Relaxed surfaces of LaSiO3 (P21/c)

Miller indices refer to the conventional cell with roughly a = 5.5 Å, b = 8.5 Å, c = 14.1 Å, beta = 113.8°. A slab's termination, or an adsorbate's site, needn't be the most stable one. Unless it was free, the lattice is the bulk crystal's, which may come from another functional.

A (100) slab (24 La, 72 O and 24 Si atoms), relaxed in r2SCAN:
120
Lattice="8.5528 0 0 0 14.0912 0 0 0 30.6027" pbc="T T F"
La 1.421 2.189 8.225
O 3.146 6.805 8.228
La 2.855 9.235 8.225
O 1.131 13.851 8.228
O 1.907 4.407 8.505
O 2.369 11.452 8.505
O 7.802 1.787 9.039
O 5.027 8.833 9.039
O 3.477 1.694 9.141
O 0.799 8.74 9.141
Si 2.154 5.865 9.168
Si 2.123 12.911 9.168
La 5.263 6.378 9.499
La 7.566 13.423 9.499
Si 3.803 0.275 9.921
Si 0.473 7.321 9.921
O 7.465 6.894 9.98
O 5.364 13.939 9.98
O 5.463 4.169 10.192
O 7.366 11.215 10.192
Si 8.036 2.186 10.624
O 1.082 2.517 10.63
O 3.052 5.664 10.566
Si 4.793 9.231 10.624
O 3.194 9.563 10.63
O 1.224 12.71 10.566
La 3.266 3.248 11.201
La 1.01 10.294 11.201
Si 6.431 3.681 11.408
Si 6.398 10.726 11.408
O 3.408 0.622 11.496
O 7.828 0.77 11.47
O 0.868 7.668 11.496
O 5.001 7.816 11.47
O 5.434 2.709 12.331
O 7.395 9.755 12.331
O 6.817 4.907 12.391
O 6.012 11.953 12.391
La 1.372 0.07 12.798
La 5.556 0.227 12.791
La 2.904 7.115 12.798
La 7.273 7.273 12.791
O 3.182 4.68 13.29
O 1.094 11.726 13.29
O 2.138 2.318 13.438
O 2.138 9.363 13.438
O 0.673 6.49 14.117
O 5.298 6.615 14.066
O 3.603 13.536 14.117
O 7.531 13.661 14.066
Si 2.239 3.714 14.266
Si 2.037 10.759 14.266
La 5.45 4.104 14.46
La 7.379 11.149 14.46
O 5.423 1.65 14.972
Si 0.53 5.116 15.024
O 7.406 8.695 14.972
Si 3.747 12.162 15.024
O 1.011 0.429 15.323
O 7.541 4.688 15.28
O 3.265 7.474 15.323
O 5.288 11.734 15.28
Si 8.023 0 15.579
O 3.13 3.467 15.631
Si 4.806 7.046 15.579
O 1.146 10.513 15.631
La 3.102 1.013 16.142
La 1.174 8.058 16.142
Si 6.314 1.403 16.337
Si 6.515 8.448 16.337
O 1.022 5.547 16.537
O 4.949 5.672 16.485
O 3.255 12.592 16.537
O 7.88 12.717 16.485
O 6.415 2.799 17.165
O 6.415 9.844 17.165
O 5.37 0.437 17.313
O 7.459 7.482 17.313
La 2.997 4.89 17.812
La 7.181 5.047 17.804
La 1.279 11.935 17.812
La 5.649 12.092 17.804
O 1.735 0.209 18.211
O 2.541 7.255 18.211
O 3.119 2.407 18.272
O 1.158 9.453 18.272
O 0.724 4.346 19.132
O 5.145 4.494 19.106
O 3.552 11.392 19.132
O 7.684 11.54 19.106
Si 2.122 1.436 19.195
Si 2.155 8.482 19.195
La 5.286 1.868 19.402
La 7.543 8.914 19.402
O 7.47 2.599 19.973
Si 0.517 2.931 19.979
O 7.329 6.498 20.037
O 5.359 9.645 19.973
Si 3.76 9.977 19.979
O 5.5 13.544 20.037
O 3.09 0.948 20.411
O 1.186 7.993 20.411
O 3.188 5.268 20.623
O 1.088 12.314 20.623
Si 4.749 4.842 20.682
Si 8.08 11.887 20.682
La 0.986 5.785 21.104
La 3.29 12.83 21.104
Si 6.43 6.297 21.435
Si 6.399 13.343 21.435
O 5.076 3.422 21.462
O 7.753 10.468 21.462
O 0.75 3.329 21.563
O 3.526 10.375 21.563
O 6.646 0.71 22.098
O 6.183 7.755 22.098
La 7.132 2.927 22.378
O 7.422 5.357 22.375
La 5.697 9.973 22.378
O 5.407 12.402 22.375

A (100) slab (24 La, 72 O and 24 Si atoms), relaxed in r2SCAN with the first 46 atoms held:
120
Lattice="8.5528 0 0 0 14.0912 0 0 0 29.8991" pbc="T T F"
O 3.311 0.717 12.078
O 0.965 7.762 12.078
O 6.588 4.985 12.821
O 6.241 12.03 12.821
O 5.403 2.695 12.861
O 7.426 9.741 12.861
La 5.613 0.253 13.337
La 7.216 7.298 13.337
La 1.337 0.062 13.376
La 2.939 7.107 13.376
O 1.965 2.375 13.892
O 3.149 4.665 13.852
O 2.312 9.421 13.892
O 1.127 11.71 13.852
O 5.241 6.644 14.635
O 7.588 13.689 14.635
O 0.613 6.52 14.672
O 3.663 13.566 14.672
Si 2.164 3.707 14.798
Si 2.112 10.752 14.798
La 5.386 4.12 14.963
La 7.443 11.166 14.963
O 5.493 1.721 15.569
Si 0.48 5.128 15.551
O 7.336 8.767 15.569
Si 3.796 12.174 15.551
O 7.486 4.699 15.769
O 5.343 11.744 15.769
O 1.067 0.418 15.945
O 3.21 7.463 15.945
O 3.06 3.396 16.144
O 1.216 10.441 16.144
Si 4.757 7.034 16.163
Si 8.072 14.08 16.163
La 3.166 0.996 16.751
La 1.11 8.042 16.751
Si 6.389 1.41 16.916
Si 6.44 8.455 16.916
O 4.89 5.642 17.041
O 7.94 12.687 17.041
O 0.965 5.519 17.078
O 3.311 12.564 17.078
O 6.588 2.741 17.822
O 6.241 9.787 17.822
O 5.403 0.452 17.862
O 7.426 7.497 17.862
O 6.254 0.562 7.649
O 6.575 7.607 7.649
O 5.934 4.44 7.788
O 6.895 11.485 7.788
La 5.607 2.444 8.504
La 7.222 9.49 8.504
La 1.288 2.197 8.801
La 2.989 9.243 8.801
O 3.171 6.862 8.908
O 1.105 13.908 8.908
La 5.654 6.214 9.139
La 7.175 13.26 9.139
O 2.13 4.351 9.255
O 2.146 11.397 9.255
O 3.461 1.674 9.642
O 0.816 8.72 9.642
O 7.672 1.856 9.695
O 5.157 8.901 9.695
Si 2.255 5.873 9.852
Si 2.021 12.918 9.852
Si 3.754 0.276 10.54
Si 0.522 7.322 10.54
O 5.429 3.963 10.592
O 7.487 7.033 10.625
O 7.4 11.009 10.592
O 5.342 14.078 10.625
O 1.055 2.481 11.137
O 3.221 9.526 11.137
Si 8.012 2.158 11.29
O 2.987 5.698 11.319
Si 4.817 9.204 11.29
O 1.289 12.744 11.319
La 3.187 3.322 11.693
La 1.089 10.368 11.693
Si 6.363 3.675 11.899
Si 6.466 10.721 11.899
O 7.821 0.899 12.286
O 5.008 7.944 12.286
La 2.961 4.901 18.194
La 7.126 5.025 18.162
La 1.315 11.947 18.194
La 5.704 12.071 18.162
O 1.732 0.234 18.735
O 2.544 7.279 18.735
O 3.12 2.447 18.941
O 1.157 9.493 18.941
O 5.08 4.626 19.571
O 7.749 11.671 19.571
Si 2.179 1.361 19.805
Si 2.097 8.407 19.805
O 8.507 3.899 19.907
O 4.322 10.944 19.907
La 5.261 2.031 20.067
La 7.568 9.076 20.067
Si 0.423 2.585 20.834
O 2.823 5.155 20.844
Si 3.853 9.63 20.834
O 1.453 12.201 20.844
O 3.263 0.718 20.854
O 1.013 7.763 20.854
O 7.709 1.419 20.959
O 5.121 8.465 20.959
Si 4.398 4.837 21.055
O 7.039 6.731 21.117
Si 8.431 11.882 21.055
O 5.79 13.777 21.117
Si 5.503 6.947 21.55
Si 7.326 13.992 21.55
La 0.657 5.514 21.64
La 3.619 12.559 21.64
O 4.838 3.544 21.864
O 7.991 10.59 21.864
O 0.663 3.297 22.254
O 3.613 10.343 22.254

A (10-2) slab (24 La, 72 O and 24 Si atoms), relaxed in r2SCAN:
120
Lattice="8.5528 0 0 0 13.866 0 0 0 31.051" pbc="T T F"
La 5.612 1.608 8.375
O 5.292 4.023 8.4
La 7.217 8.541 8.375
O 7.537 10.956 8.4
O 6.517 6.419 8.985
O 6.312 13.352 8.985
O 7.634 2.052 9.228
O 5.195 8.985 9.228
O 3.541 1.887 9.287
O 0.735 8.82 9.287
Si 6.282 4.868 9.415
Si 6.547 11.801 9.415
O 0.958 3.981 9.493
O 3.318 10.914 9.493
La 3.125 4.406 9.759
La 1.152 11.339 9.759
Si 8.061 3.476 9.943
Si 4.768 10.409 9.943
O 3.169 6.758 10.183
O 1.108 13.691 10.183
O 5.397 4.957 10.834
O 7.432 11.89 10.834
Si 3.743 1.533 10.88
Si 0.534 8.466 10.88
O 5.37 1.444 11.034
O 7.459 8.377 11.034
La 7.566 0.493 11.239
La 5.263 7.426 11.239
Si 2.094 0.002 11.48
Si 2.183 6.935 11.48
O 7.957 3.104 11.565
O 4.872 10.037 11.565
O 3.329 2.903 11.699
O 0.948 9.836 11.699
O 1.995 5.431 12.055
O 2.281 12.364 12.055
O 1.203 0.872 12.581
O 3.073 7.805 12.581
La 5.635 3.57 12.879
La 7.194 10.503 12.879
La 1.309 3.415 13.133
La 2.967 10.348 13.133
O 5.441 6.091 13.389
O 7.388 13.024 13.389
O 6.266 1.503 14
O 6.563 8.436 14
O 7.608 4.011 14.3
O 5.221 10.944 14.3
O 3.583 3.915 14.351
O 0.693 10.848 14.351
Si 6.363 6.904 14.488
Si 6.466 13.837 14.488
La 3.154 6.476 14.688
La 1.122 13.409 14.688
O 1.056 5.548 14.756
O 3.22 12.481 14.756
Si 8.04 5.394 15.096
Si 4.789 12.327 15.096
O 1.126 2.003 15.207
O 3.15 8.936 15.207
O 7.427 0.05 15.844
O 5.403 6.983 15.844
Si 3.764 3.592 15.955
Si 0.513 10.525 15.955
O 5.332 3.438 16.295
O 7.497 10.371 16.295
La 7.431 2.51 16.363
La 5.398 9.443 16.363
Si 2.087 2.082 16.563
Si 2.189 9.015 16.563
O 7.86 5.071 16.7
O 4.969 12.004 16.7
O 3.332 4.975 16.751
O 0.945 11.908 16.751
O 2.286 0.55 17.051
O 1.99 7.483 17.051
O 1.164 2.895 17.662
O 3.112 9.828 17.662
La 5.586 5.571 17.918
La 7.244 12.504 17.918
La 1.359 5.416 18.172
La 2.918 12.349 18.172
O 7.35 1.181 18.47
O 5.48 8.114 18.47
O 6.271 3.555 18.996
O 6.558 10.488 18.996
O 7.605 6.083 19.352
O 5.224 13.016 19.352
O 3.681 5.882 19.486
O 0.596 12.815 19.486
Si 6.459 2.051 19.571
Si 6.37 8.984 19.571
La 0.987 1.56 19.812
La 3.289 8.493 19.812
O 3.182 0.609 20.017
O 1.094 7.542 20.017
Si 4.81 0.52 20.171
O 1.121 4.029 20.217
Si 8.019 7.453 20.171
O 3.156 10.962 20.217
O 7.445 2.228 20.868
O 5.384 9.161 20.868
Si 3.785 5.51 21.108
Si 0.492 12.443 21.108
La 7.401 4.58 21.292
La 5.428 11.513 21.292
Si 2.005 4.118 21.636
O 5.234 5.005 21.558
Si 2.271 11.051 21.636
O 7.595 11.938 21.558
O 0.919 0.001 21.823
O 5.011 0.166 21.764
O 3.358 6.934 21.823
O 7.818 7.099 21.764
O 2.24 2.567 22.066
O 2.036 9.5 22.066
La 2.941 0.445 22.676
O 1.016 4.963 22.651
La 1.335 7.378 22.676
O 3.26 11.896 22.651

A (10-4) slab (32 La, 96 O and 32 Si atoms), relaxed in r2SCAN:
160
Lattice="8.5528 0 0 0 20.6471 0 0 0 28.6724" pbc="T T F"
O 6.347 2.026 7.93
O 6.482 12.35 7.93
O 2.997 6.235 8.162
O 1.28 16.559 8.162
O 5.369 9.796 8.339
O 7.461 20.119 8.339
O 0.998 2.724 8.457
O 3.279 13.048 8.457
Si 3.605 4.838 8.571
O 7.729 6.14 8.588
Si 0.671 15.161 8.571
O 5.1 16.463 8.588
O 5.16 4.865 8.791
O 7.669 15.189 8.791
Si 6.52 0.726 8.854
Si 6.309 11.05 8.854
La 7.363 3.806 9.046
La 5.466 14.13 9.046
La 5.717 7.368 9.145
La 7.112 17.691 9.145
La 1.055 0.386 9.304
O 1.032 9.743 9.334
La 3.221 10.709 9.304
O 3.244 20.066 9.334
La 1.024 7.108 9.377
La 3.253 17.432 9.377
Si 2.004 3.408 9.52
Si 2.272 13.732 9.52
Si 8.095 10.008 9.97
Si 4.734 20.332 9.97
O 7.444 1.343 10.139
O 7.554 8.445 10.146
O 5.385 11.667 10.139
O 5.276 18.768 10.146
O 1.258 4.679 10.228
O 3.697 8.337 10.247
O 3.018 15.003 10.228
O 0.58 18.66 10.247
O 2.475 2.254 10.53
O 1.801 12.577 10.53
O 6.056 6.376 11.326
O 6.773 16.699 11.326
O 4.779 0.212 11.542
O 8.05 10.535 11.542
O 7.238 3.913 11.55
O 5.592 14.236 11.55
O 1.049 0.127 11.713
O 3.227 10.45 11.713
O 1.062 7.132 11.807
Si 3.777 8.883 11.79
O 3.215 17.455 11.807
Si 0.499 19.206 11.79
Si 6.361 5.1 12.278
O 5.293 9.094 12.332
Si 6.468 15.423 12.278
O 7.536 19.417 12.332
La 7.169 1.308 12.494
La 5.66 11.632 12.494
La 7.398 8.168 12.636
La 5.431 18.492 12.636
La 2.946 1.274 12.73
La 1.034 4.772 12.695
La 1.331 11.598 12.73
La 3.242 15.096 12.695
O 3.155 3.867 13.022
Si 2.055 7.826 12.961
O 1.121 14.19 13.022
Si 2.221 18.15 12.961
O 7.38 5.73 13.443
O 5.449 16.053 13.443
O 5.199 2.401 13.468
Si 4.705 3.979 13.485
O 7.63 12.725 13.468
Si 8.124 14.303 13.485
O 0.548 2.384 13.6
O 1.175 9.083 13.562
O 3.728 12.707 13.6
O 3.102 19.407 13.562
O 2.173 6.648 14.073
O 2.103 16.971 14.073
O 6.449 0.184 14.6
O 6.38 10.507 14.6
O 4.824 4.448 15.072
O 7.378 8.072 15.11
O 8.005 14.771 15.072
O 5.451 18.396 15.11
O 3.104 1.102 15.229
Si 0.429 2.852 15.187
O 0.923 4.43 15.204
O 1.173 11.425 15.229
Si 3.848 13.176 15.187
O 3.354 14.754 15.204
O 7.431 2.965 15.65
O 5.398 13.288 15.65
Si 6.498 9.329 15.711
Si 6.332 19.652 15.711
La 7.222 5.557 15.942
La 5.607 15.881 15.942
La 5.311 2.059 15.977
La 1.155 8.987 16.036
La 7.518 12.383 15.977
La 3.121 19.31 16.036
La 2.892 5.523 16.179
La 1.384 15.847 16.179
O 3.259 8.061 16.341
O 1.017 18.385 16.341
Si 2.084 1.732 16.395
Si 2.192 12.056 16.395
Si 4.776 8.272 16.883
O 7.491 10.023 16.866
Si 8.053 18.596 16.883
O 5.338 20.347 16.866
O 5.326 6.705 16.96
O 7.503 17.028 16.96
O 2.961 2.919 17.122
O 0.503 6.62 17.131
O 1.315 13.242 17.122
O 3.773 16.943 17.131
O 1.78 0.456 17.347
O 2.496 10.779 17.347
O 6.751 4.578 18.142
O 6.078 14.901 18.142
O 5.535 2.152 18.444
O 4.856 8.819 18.425
O 7.295 12.476 18.444
O 7.973 19.142 18.425
O 3.168 5.489 18.533
O 0.999 8.71 18.527
O 1.109 15.812 18.533
O 3.277 19.034 18.527
Si 0.457 7.147 18.702
Si 3.819 17.47 18.702
Si 6.28 3.423 19.152
Si 6.549 13.747 19.152
O 7.52 7.412 19.339
La 7.529 10.047 19.295
O 5.309 17.736 19.339
La 5.3 20.37 19.295
La 5.332 6.446 19.369
La 7.498 16.769 19.369
La 2.836 9.787 19.527
La 1.441 20.111 19.527
La 3.087 3.025 19.626
La 1.19 13.349 19.626
Si 2.244 6.105 19.819
Si 2.033 16.429 19.819
O 0.884 1.966 19.881
O 3.392 12.29 19.881
O 3.453 0.692 20.085
Si 7.882 1.994 20.101
O 0.824 11.015 20.085
Si 4.947 12.317 20.101
O 5.274 4.107 20.216
O 7.555 14.431 20.216
O 3.184 7.359 20.333
O 1.092 17.683 20.333
O 7.273 0.596 20.511
O 5.556 10.92 20.511
O 2.071 4.805 20.742
O 2.205 15.129 20.742
